Relaxed structures from a DFT study of gaseous GeMeI3; name: triiodo(methyl)germane

They can include metastable forms and fragments. An ion may have rearranged or come apart. Learned potentials proposed many of the starting structures.

The neutral form of GeMeI3 (1 C, 1 Ge, 3 H and 3 I atoms, singlet), relaxed in ωB97X-D3(BJ):
8
pbc="F F F"
Ge 0.461 -0.231 -0.582
C -0.686 0.344 0.866
H -1.261 -0.51 1.223
H -1.359 1.119 0.499
H -0.068 0.739 1.672
I 1.764 1.684 -1.461
I 2.041 -1.966 0.21
I -0.892 -1.18 -2.428

The cation of GeMeI3 (1 C, 1 Ge, 3 H and 3 I atoms, charge +1, doublet), relaxed in ωB97X-D3(BJ):
8
pbc="F F F"
Ge 0.519 -0.317 -0.361
C -0.743 0.298 0.95
H -1.304 -0.562 1.319
H -1.415 1.025 0.494
H -0.19 0.753 1.773
I 1.469 1.544 -1.792
I 2.189 -1.961 0.239
I -0.524 -0.78 -2.622

The anion of GeMeI3 (1 C, 1 Ge, 3 H and 3 I atoms, charge -1, doublet), relaxed in ωB97X-D3(BJ):
8
pbc="F F F"
Ge 0.652 -0.048 -0.734
C -0.656 0.036 0.739
H -1.069 -0.961 0.9
H -1.452 0.73 0.467
H -0.151 0.38 1.642
I 1.349 2.528 -0.759
I 2.354 -1.788 0.399
I -1.027 -0.875 -2.653
